Relaxed point defects in Bi6SeO12 (R-3)

Each is one defect in a periodic cell, named by the atoms that it adds and removes. Nearby atoms may have rearranged, and its site needn't be the most stable one. Unless it was free, the lattice is the bulk crystal's, which may come from another functional.

Se in place of one O atom (Bi24O47Se5, charge -3, atomic moments summing to 0.8 μB), loosely relaxed in r2SCAN:
76
Lattice="-5.2062 9.0173 0 5.2062 9.0173 0 0 6.0116 -12.2477" pbc="T T T"
Bi -2.442 12.503 -12.179
Bi 1.479 13.85 -12.137
Bi 0.77 9.716 -11.916
O -0.694 13.872 -11.949
O 1.792 11.638 -11.77
O -1.307 10.491 -11.62
O 3.727 15.256 -11.378
O 0.406 22.483 -11.382
O -4.125 15.967 -11.277
O -1.056 16.851 -10.243
O 2.205 17.495 -10.228
O -0.686 20.13 -10.176
O 0.583 10.026 -9.61
O -1.949 12.376 -9.65
O 1.193 13.399 -9.637
Bi 2.873 15.432 -9.332
Bi 1.559 7.721 -9.165
Bi -1.635 10.307 -9.25
Bi 2.223 11.579 -9.231
Bi -0.817 14.147 -9.235
Bi -4.579 12.626 -9.084
Se -0.143 17.842 -9.131
O -0.536 7.376 -8.795
O 3.761 13.283 -8.528
O -3 14.741 -8.488
O 0.46 16.477 -8.212
O -3.874 10.731 -8.087
O -1.525 18.253 -8.135
O 1.504 11.939 -7.081
O -0.622 13.721 -7.066
O -0.971 11.1 -7.045
O 1.301 7.776 -6.942
Bi -0.983 8.336 -6.717
O -4.609 13.288 -6.715
O 3.134 15.423 -6.714
Bi 3.613 13.285 -6.301
Bi -2.967 14.734 -6.321
Bi 2.866 9.468 -5.995
Bi -3.652 10.95 -5.978
Se 0.003 12.166 -6.03
Bi 0.741 15.859 -6.002
O -3.289 8.764 -5.728
O -1.365 16.56 -5.672
O 4.562 10.907 -5.629
O 1.015 13.411 -5.138
O 0.54 10.789 -5.025
O -1.447 12.528 -5.011
Se -0.079 7.725 -4.31
O -0.966 4.653 -3.981
O 1.61 5.212 -3.787
O 3.209 9.344 -3.687
O 0.626 16.159 -3.705
O -3.92 10.436 -3.491
Bi -2.936 8.492 -3.179
Bi 4.482 11.113 -3.168
Bi -1.645 16.258 -3.143
Se 0.125 5.45 -2.908
Bi 0.893 9.914 -2.871
Bi -2.22 12.373 -2.887
Bi 1.437 13.869 -2.898
O 1.99 11.759 -2.616
O -0.725 13.919 -2.513
O -1.226 10.379 -2.442
O -2.127 6.298 -2.017
O 1.508 7.725 -2.002
O 0.388 4.007 -1.889
O -0.939 16.871 -1.169
O -3.606 8.58 -1.051
O -0.364 1.382 -1.038
O 0.728 10.211 -0.494
O -1.941 12.362 -0.449
O 1.195 13.518 -0.415
Bi -1.473 10.204 -0.163
Bi 2.451 11.674 -0.088
Se 0.054 17.945 -0.08
Bi -0.864 14.342 -0.05

Se in place of one Bi atom (Bi23O48Se5, charge +1), loosely relaxed in r2SCAN:
76
Lattice="-5.2062 9.0173 0 5.2062 9.0173 0 0 6.0116 -12.2477" pbc="T T T"
Bi 1.496 13.759 -12.168
Bi -2.229 12.401 -12.127
Bi 0.794 9.774 -11.988
O -1.261 10.474 -11.657
O 1.91 11.651 -11.655
O -0.66 13.888 -11.732
O 3.633 15.275 -11.239
O -4.185 16.126 -11.201
O 0.454 22.559 -11.235
O -1.026 16.906 -10.237
O 1.531 17.645 -10.204
O -0.41 19.482 -10.201
O -1.966 12.412 -9.808
O 1.271 13.597 -9.793
O 0.684 10.184 -9.668
Bi -0.792 14.271 -9.328
Bi -1.485 10.267 -9.194
Bi 2.236 11.679 -9.25
Se 0.012 18.02 -9.196
Bi 1.424 7.715 -9.108
Bi -4.427 12.824 -9.106
Bi 2.983 15.497 -9.148
O -0.683 7.933 -8.853
O -3.297 14.655 -8.552
O 3.958 13.559 -8.54
O 0.436 16.559 -8.204
O -1.468 18.388 -8.181
O 1.067 19.141 -8.175
O -1.108 11.118 -7.156
O 1.431 11.912 -7.161
O -0.58 13.68 -7.136
O -4.461 13.037 -6.677
O -1.53 6.496 -6.51
O 1.008 7.478 -6.515
Bi 3.846 13.254 -6.201
Bi -2.859 14.47 -6.196
Se -0.628 7.935 -6.073
Bi 2.996 9.443 -6.066
Se -0.052 12.161 -6.136
Bi 0.741 15.843 -6.066
Bi -3.662 10.713 -6.049
O -1.303 16.484 -5.668
O 4.512 10.945 -5.605
O -3.334 8.635 -5.52
O 0.416 10.763 -5.129
O -1.604 12.541 -5.13
O 0.918 13.342 -5.117
O -0.569 7.787 -4.384
O -0.921 4.811 -4.027
O 1.504 5.583 -4.016
O 3.323 9.344 -3.682
O 0.626 16.14 -3.672
O -3.936 10.516 -3.609
Bi -2.957 8.582 -3.239
Bi 0.719 9.906 -3.081
Bi 4.436 11.135 -3.111
Bi -1.489 16.263 -3.148
Bi 1.457 13.771 -2.97
Se 0.106 5.756 -2.902
Bi -2.277 12.436 -2.943
O -1.3 10.501 -2.558
O 1.916 11.671 -2.578
O -0.671 13.886 -2.467
O -1.382 6.272 -2.088
O 1.025 7.062 -2.106
O 0.538 4.392 -1.932
O -0.501 1.436 -0.965
O 4.157 7.851 -1.029
O -3.755 8.684 -1.031
O 0.662 10.139 -0.623
O -1.936 12.368 -0.54
O 1.279 13.512 -0.541
Bi -1.471 10.259 -0.123
Bi 2.245 11.583 -0.093
Bi -0.76 14.172 -0.072
Se 0.003 17.988 -0.017
